Relaxed structures: I-42m Cu2CdSiTe4(001) on P4/nmm Bi2OS2(001)

2 cells of Cu2CdSiTe4(001) on 5 of Bi2OS2(001), with [110] along [120]; the film is strained by +2.1% and +2.1% in the plane and −2.8% along its normal. The learned potential PET-MAD placed the film on the substrate, for up to three pairs of terminations. DFT then relaxed up to 6 Å on each side of the interface, with the rest of the substrate held and the rest of the film rigid, and the same atoms of each slab alone.

The interface (40 Bi, 8 Cd, 16 Cu, 20 O, 40 S, 8 Si and 32 Te atoms), relaxed in r2SCAN+rVV10:
164
Lattice="3.9508 7.9017 0 -7.9017 3.9508 0 0 0 61.44" pbc="T T F"
S -3.947 1.98 6.618
S 0.004 1.979 6.618
S -3.947 5.93 6.618
S 0.004 5.93 6.618
S -3.947 9.881 6.618
Bi -5.934 3.952 6.961
Bi -1.984 3.952 6.961
Bi 1.967 3.952 6.961
Bi -1.984 7.903 6.961
Bi 1.967 7.903 6.961
S -5.926 3.952 9.447
S -1.975 3.952 9.447
S 1.976 3.952 9.447
S -1.975 7.903 9.447
S 1.976 7.903 9.447
Bi -3.951 1.975 10.781
Bi 0 1.975 10.781
Bi -3.951 5.926 10.781
Bi 0 5.926 10.781
Bi -3.951 9.877 10.781
O 0 0 12.036
O -1.975 1.975 12.036
O -3.951 3.951 12.036
O 0 3.951 12.036
O -5.926 5.926 12.036
O -1.975 5.926 12.036
O 1.975 5.926 12.036
O -3.951 7.902 12.036
O 0 7.902 12.036
O -1.975 9.877 12.036
Bi -5.926 3.951 13.291
Bi -1.975 3.951 13.291
Bi 1.975 3.951 13.291
Bi -1.975 7.902 13.291
Bi 1.975 7.902 13.291
S -3.951 1.975 14.643
S 0 1.975 14.643
S -3.951 5.926 14.643
S 0 5.926 14.643
S -3.951 9.877 14.643
Bi -3.951 1.975 17.146
Bi 0 1.975 17.146
Bi -3.951 5.926 17.146
Bi 0 5.926 17.146
Bi -3.951 9.877 17.146
S -5.926 3.951 17.508
S -1.975 3.951 17.508
S 1.975 3.951 17.508
S -1.975 7.902 17.508
S 1.975 7.902 17.508
S -3.951 1.975 20.485
S 0 1.975 20.485
S -3.951 5.926 20.485
S 0 5.926 20.485
S -3.951 9.877 20.485
Bi -5.926 3.951 20.846
Bi -1.975 3.951 20.846
Bi 1.975 3.951 20.846
Bi -1.975 7.902 20.846
Bi 1.975 7.902 20.846
S -5.926 3.951 23.35
S -1.975 3.951 23.35
S 1.975 3.951 23.35
S -1.975 7.902 23.35
S 1.975 7.902 23.35
Bi -3.951 1.975 24.701
Bi 0 1.975 24.701
Bi -3.951 5.926 24.701
Bi 0 5.926 24.701
Bi -3.951 9.877 24.701
O 0 0 25.956
O -1.975 1.975 25.956
O -3.951 3.951 25.956
O 0 3.951 25.956
O -5.926 5.926 25.956
O -1.975 5.926 25.956
O 1.975 5.926 25.956
O -3.951 7.902 25.956
O 0 7.902 25.956
O -1.975 9.877 25.956
Bi -5.926 3.951 27.211
Bi -1.975 3.951 27.211
Bi 1.975 3.951 27.211
Bi -1.975 7.902 27.211
Bi 1.975 7.902 27.211
S -3.915 5.897 28.522
S -3.975 9.909 28.523
S -3.896 1.975 28.555
S -0.051 1.969 28.558
S 0.003 5.933 28.575
Bi -3.975 5.946 31.006
S -5.899 7.887 31.039
Bi -3.912 9.858 31.008
Bi 0.048 1.968 31.05
S -5.91 3.947 31.08
Bi 0.009 5.931 31.07
S -1.983 7.917 31.089
Bi -0.032 9.884 31.05
S -1.941 3.956 31.487
S 1.976 7.894 31.525
Cu -2.476 4.609 33.613
Cu 2.6 7.203 33.619
Te 0.315 0.98 34.519
Te -4.107 2.903 34.522
Te 1.791 4.963 34.495
Te -1.617 6.822 34.501
Cd -3.868 7.868 35.98
Cd -1.893 1.937 36.066
Si -5.846 3.916 36.089
Si 0.086 5.887 36.133
Te -4.919 5.74 37.62
Te -2.808 9.988 37.621
Te -0.821 4.061 37.663
Te 0.996 7.712 37.665
Cu 1.076 2.925 38.958
Cu -2.873 4.898 38.954
Cu 3.053 6.874 38.954
Cu -0.899 8.851 38.958
Te -0.088 1.035 40.26
Te -3.699 2.847 40.264
Te 2.227 4.822 40.264
Te -2.064 6.962 40.26
Si -1.894 1.936 41.819
Cd -5.849 3.909 41.822
Cd 0.077 5.884 41.822
Si -3.87 7.862 41.819
Te -0.985 3.737 43.381
Te -4.768 6.052 43.375
Te 1.158 8.027 43.375
Te -2.961 9.663 43.381
Cu 1.078 2.923 44.682
Cu -2.875 4.9 44.686
Cu 3.052 6.876 44.686
Cu -0.898 8.849 44.682
Te 0.252 0.871 45.993
Te -4.039 3.011 45.988
Te 1.887 4.986 45.988
Te -1.724 6.798 45.993
Si -5.845 3.912 47.547
Si 0.081 5.887 47.547
Cd -1.898 1.933 47.55
Cd -3.873 7.86 47.55
Te -0.817 4.076 49.103
Te -4.936 5.712 49.109
Te 0.99 7.688 49.109
Te -2.793 10.003 49.103
Cu 1.076 2.925 50.414
Cu -2.873 4.898 50.41
Cu 3.053 6.874 50.41
Cu -0.899 8.851 50.414
Te -0.068 1.04 51.71
Te -3.711 2.838 51.713
Te 2.216 4.813 51.713
Te -2.043 6.966 51.71
Si -1.891 1.935 53.253
Cd -5.842 3.912 53.334
Cd 0.084 5.887 53.334
Si -3.866 7.861 53.253
Cu 1.072 2.913 54.831
Te -1.194 3.786 54.85
Cu -0.904 8.839 54.831
Te -3.17 9.712 54.85
Te -4.56 6.01 54.851
Te 1.366 7.985 54.851

The strained slab of I-42m Cu2CdSiTe4(001) alone (8 Cd, 16 Cu, 8 Si and 32 Te atoms), relaxed in r2SCAN+rVV10:
64
Lattice="3.9508 7.9017 0 -7.9017 3.9508 0 0 0 33.6" pbc="T T F"
Te 0.398 1.027 6.602
Te -4.15 2.859 6.599
Te 1.776 4.834 6.601
Cu -2.874 4.913 6.593
Cu 3.051 6.889 6.595
Te -1.577 6.953 6.6
Cd -1.881 1.932 8.146
Cd -3.856 7.858 8.146
Si -5.83 3.911 8.214
Si 0.095 5.887 8.214
Te -0.822 4.069 9.768
Te -4.911 5.724 9.771
Te 1.015 7.699 9.771
Te -2.797 9.996 9.767
Cu 1.085 2.921 11.075
Cu -2.864 4.895 11.071
Cu 3.062 6.87 11.071
Cu -0.89 8.847 11.075
Te -0.079 1.032 12.377
Te -3.69 2.843 12.382
Te 2.236 4.819 12.382
Te -2.055 6.958 12.377
Si -1.885 1.932 13.936
Cd -5.84 3.905 13.939
Cd 0.087 5.88 13.939
Si -3.861 7.859 13.936
Te -0.976 3.733 15.498
Te -4.759 6.048 15.492
Te 1.167 8.024 15.492
Te -2.952 9.659 15.498
Cu 1.087 2.919 16.799
Cu -2.866 4.897 16.803
Cu 3.061 6.872 16.803
Cu -0.889 8.845 16.799
Te 0.261 0.868 18.11
Te -4.03 3.007 18.105
Te 1.896 4.982 18.105
Te -1.715 6.794 18.11
Cd -1.889 1.93 19.667
Si -5.836 3.908 19.664
Si 0.09 5.883 19.664
Cd -3.864 7.856 19.667
Te -0.808 4.073 21.22
Te -4.927 5.708 21.226
Te 0.999 7.684 21.226
Te -2.783 9.999 21.22
Cu 1.085 2.921 22.531
Cu -2.864 4.895 22.527
Cu 3.062 6.87 22.527
Cu -0.89 8.847 22.531
Te -0.059 1.036 23.827
Te -3.701 2.834 23.83
Te 2.225 4.81 23.83
Te -2.034 6.962 23.827
Si -1.882 1.931 25.37
Si -3.857 7.857 25.37
Cd -5.833 3.908 25.451
Cd 0.094 5.883 25.451
Cu 1.081 2.909 26.948
Cu -0.895 8.835 26.948
Te -1.185 3.782 26.967
Te -4.551 6.006 26.968
Te 1.375 7.981 26.968
Te -3.16 9.708 26.967
